Relaxed structures from a DFT study of CH2C adsorbed on Ir(111)

They can include metastable forms and reference structures, such as a clean host or a free molecule. Learned potentials proposed many of the starting structures, and made any amorphous part.

A slab (C2H2Ir96), relaxed in rev-vdW-DF2 with the first 64 atoms held:
100
Lattice="10.9144 0 0 -5.4572 9.4522 0 0 0 27.5" pbc="T T F"
Ir 1.364 0.788 6
Ir 4.093 0.788 6
Ir 6.822 0.788 6
Ir 9.55 0.788 6
Ir 0 3.151 6
Ir 2.729 3.151 6
Ir 5.457 3.151 6
Ir 8.186 3.151 6
Ir -1.364 5.514 6
Ir 1.364 5.514 6
Ir 4.093 5.514 6
Ir 6.822 5.514 6
Ir -2.729 7.877 6
Ir 0 7.877 6
Ir 2.729 7.877 6
Ir 5.457 7.877 6
Ir 0 0 8.228
Ir 2.729 0 8.228
Ir 5.457 0 8.228
Ir 8.186 0 8.228
Ir -1.364 2.363 8.228
Ir 1.364 2.363 8.228
Ir 4.093 2.363 8.228
Ir 6.822 2.363 8.228
Ir -2.729 4.726 8.228
Ir 0 4.726 8.228
Ir 2.729 4.726 8.228
Ir 5.457 4.726 8.228
Ir -4.093 7.089 8.228
Ir -1.364 7.089 8.228
Ir 1.364 7.089 8.228
Ir 4.093 7.089 8.228
Ir 0 1.575 10.456
Ir 2.729 1.575 10.456
Ir 5.457 1.575 10.456
Ir 8.186 1.575 10.456
Ir -1.364 3.938 10.456
Ir 1.364 3.938 10.456
Ir 4.093 3.938 10.456
Ir 6.822 3.938 10.456
Ir -2.729 6.301 10.456
Ir 0 6.301 10.456
Ir 2.729 6.301 10.456
Ir 5.457 6.301 10.456
Ir -4.093 8.665 10.456
Ir -1.364 8.665 10.456
Ir 1.364 8.665 10.456
Ir 4.093 8.665 10.456
Ir 1.364 0.788 12.684
Ir 4.093 0.788 12.684
Ir 6.822 0.788 12.684
Ir 9.55 0.788 12.684
Ir 0 3.151 12.684
Ir 2.729 3.151 12.684
Ir 5.457 3.151 12.684
Ir 8.186 3.151 12.684
Ir -1.364 5.514 12.684
Ir 1.364 5.514 12.684
Ir 4.093 5.514 12.684
Ir 6.822 5.514 12.684
Ir -2.729 7.877 12.684
Ir 0 7.877 12.684
Ir 2.729 7.877 12.684
Ir 5.457 7.877 12.684
Ir 8.191 0 14.891
Ir 6.829 2.347 14.903
Ir 9.555 2.346 14.904
Ir 1.363 2.359 14.896
Ir 4.101 2.359 14.895
Ir -2.724 4.718 14.896
Ir 0.001 4.726 14.904
Ir 2.732 4.731 14.893
Ir 5.461 4.726 14.906
Ir -4.09 7.086 14.894
Ir -1.358 7.086 14.895
Ir 1.373 7.1 14.923
Ir 4.092 7.1 14.903
Ir -2.725 9.448 14.909
Ir 0.015 9.446 14.919
Ir 5.454 9.45 14.896
Ir 0.053 1.588 17.076
Ir 2.741 1.572 17.082
Ir 5.431 1.593 17.075
Ir -1.358 3.929 17.085
Ir 1.377 3.933 17.081
Ir 4.1 3.932 17.081
Ir 6.837 3.933 17.083
Ir -2.718 6.289 17.079
Ir -0.002 6.28 17.082
Ir 2.744 6.254 17.075
Ir 5.471 6.293 17.086
Ir -1.373 8.649 17.081
Ir -4.082 8.654 17.089
Ir 8.196 1.628 17.174
Ir 1.319 8.631 17.177
Ir 4.169 8.624 17.176
C 8.283 0.028 18.376
C 1.899 8.947 19.305
H 6.674 0.17 19.83
H 2.133 8.011 19.82

A slab (C2H2Ir96), relaxed in rev-vdW-DF2 with the first 64 atoms held:
100
Lattice="10.9144 0 0 -5.4572 9.4522 0 0 0 27.5" pbc="T T F"
Ir 1.364 0.788 6
Ir 4.093 0.788 6
Ir 6.822 0.788 6
Ir 9.55 0.788 6
Ir 0 3.151 6
Ir 2.729 3.151 6
Ir 5.457 3.151 6
Ir 8.186 3.151 6
Ir -1.364 5.514 6
Ir 1.364 5.514 6
Ir 4.093 5.514 6
Ir 6.822 5.514 6
Ir -2.729 7.877 6
Ir 0 7.877 6
Ir 2.729 7.877 6
Ir 5.457 7.877 6
Ir 0 0 8.228
Ir 2.729 0 8.228
Ir 5.457 0 8.228
Ir 8.186 0 8.228
Ir -1.364 2.363 8.228
Ir 1.364 2.363 8.228
Ir 4.093 2.363 8.228
Ir 6.822 2.363 8.228
Ir -2.729 4.726 8.228
Ir 0 4.726 8.228
Ir 2.729 4.726 8.228
Ir 5.457 4.726 8.228
Ir -4.093 7.089 8.228
Ir -1.364 7.089 8.228
Ir 1.364 7.089 8.228
Ir 4.093 7.089 8.228
Ir 0 1.575 10.456
Ir 2.729 1.575 10.456
Ir 5.457 1.575 10.456
Ir 8.186 1.575 10.456
Ir -1.364 3.938 10.456
Ir 1.364 3.938 10.456
Ir 4.093 3.938 10.456
Ir 6.822 3.938 10.456
Ir -2.729 6.301 10.456
Ir 0 6.301 10.456
Ir 2.729 6.301 10.456
Ir 5.457 6.301 10.456
Ir -4.093 8.665 10.456
Ir -1.364 8.665 10.456
Ir 1.364 8.665 10.456
Ir 4.093 8.665 10.456
Ir 1.364 0.788 12.684
Ir 4.093 0.788 12.684
Ir 6.822 0.788 12.684
Ir 9.55 0.788 12.684
Ir 0 3.151 12.684
Ir 2.729 3.151 12.684
Ir 5.457 3.151 12.684
Ir 8.186 3.151 12.684
Ir -1.364 5.514 12.684
Ir 1.364 5.514 12.684
Ir 4.093 5.514 12.684
Ir 6.822 5.514 12.684
Ir -2.729 7.877 12.684
Ir 0 7.877 12.684
Ir 2.729 7.877 12.684
Ir 5.457 7.877 12.684
Ir 5.467 0.004 14.902
Ir 8.19 0 14.887
Ir -1.365 2.363 14.906
Ir 1.365 2.365 14.902
Ir 4.103 2.366 14.897
Ir 6.839 2.364 14.914
Ir -2.72 4.71 14.914
Ir 0.002 4.723 14.887
Ir 2.731 4.727 14.904
Ir 5.47 4.719 14.923
Ir -1.363 7.079 14.902
Ir 1.365 7.089 14.9
Ir 4.093 7.086 14.904
Ir 6.824 7.079 14.897
Ir -2.726 9.451 14.893
Ir 5.456 9.451 14.902
Ir 0.058 1.542 17.087
Ir 2.742 1.571 17.079
Ir 5.425 1.552 17.079
Ir 1.356 3.94 17.08
Ir 4.078 3.936 17.08
Ir -2.725 6.341 17.079
Ir -0.002 6.285 17.077
Ir 2.724 6.304 17.082
Ir 5.452 6.315 17.08
Ir -4.083 8.655 17.079
Ir -1.35 8.656 17.081
Ir 1.377 8.674 17.077
Ir 4.088 8.671 17.08
Ir 8.214 1.537 17.188
Ir -1.318 3.933 17.188
Ir 6.749 3.981 17.211
C 8.263 3.106 18.424
C 7.323 3.649 19.33
H 6.629 2.98 19.847
H 7.555 4.585 19.847
